Relaxed crystal structures

ThBeGe (P63/mmc), relaxed in r2SCAN:
{"group": "P6_3/mmc", "cell": {"a": 3.958, "c": 8.652}, "sites": [["Th", "2a", 0, 0, 0], ["Be", "2c", "1/3", "2/3", 0.25], ["Ge", "2d", "1/3", "2/3", 0.75]]}

Th2GeAs (P4/mmm), relaxed in r2SCAN:
{"group": "P4/mmm", "cell": {"a": 4.283, "c": 6.052}, "sites": [["Th", "1c", 0.5, 0.5, 0], ["Th", "1b", 0, 0, 0.5], ["Ge", "1a", 0, 0, 0], ["As", "1d", 0.5, 0.5, 0.5]]}

ThBeGe (P-6m2), relaxed in r2SCAN:
{"group": "P-6m2", "cell": {"a": 3.966, "c": 4.327}, "sites": [["Th", "1a", 0, 0, 0], ["Be", "1d", "1/3", "2/3", 0.5], ["Ge", "1f", "2/3", "1/3", 0.5]]}

ThAlGe (P63/mmc), relaxed in PBEsol:
{"group": "P6_3/mmc", "cell": {"a": 4.269, "c": 8.295}, "sites": [["Th", "2a", 0, 0, 0], ["Al", "2c", "1/3", "2/3", 0.25], ["Ge", "2d", "1/3", "2/3", 0.75]]}

ThZnGe (P63/mmc), relaxed in r2SCAN:
{"group": "P6_3/mmc", "cell": {"a": 4.184, "c": 8.551}, "sites": [["Th", "2a", 0, 0, 0], ["Zn", "2c", "1/3", "2/3", 0.25], ["Ge", "2d", "1/3", "2/3", 0.75]]}

Th2Be3Ge (P-6m2), relaxed in r2SCAN:
{"group": "P-6m2", "cell": {"a": 3.964, "c": 8.341}, "sites": [["Th", "2g", 0, 0, 0.2362], ["Be", "1c", "1/3", "2/3", 0], ["Be", "1e", "2/3", "1/3", 0], ["Be", "1d", "1/3", "2/3", 0.5], ["Ge", "1f", "2/3", "1/3", 0.5]]}

Th2AlGe2 (P4/mbm), relaxed in PBEsol:
{"group": "P4/mbm", "cell": {"a": 7.064, "c": 4.539}, "sites": [["Al", "2a", 0, 0, 0], ["Th", "4h", 0.1799, 0.6799, 0.5], ["Ge", "4g", 0.3727, 0.8727, 0]]}

ThBeGe (I41md), relaxed in PBEsol:
{"group": "I4_1md", "cell": {"a": 4.076, "c": 13.788}, "sites": [["Th", "4a", 0, 0, 0], ["Be", "4a", 0, 0, 0.416], ["Ge", "4a", 0, 0, 0.5825]]}
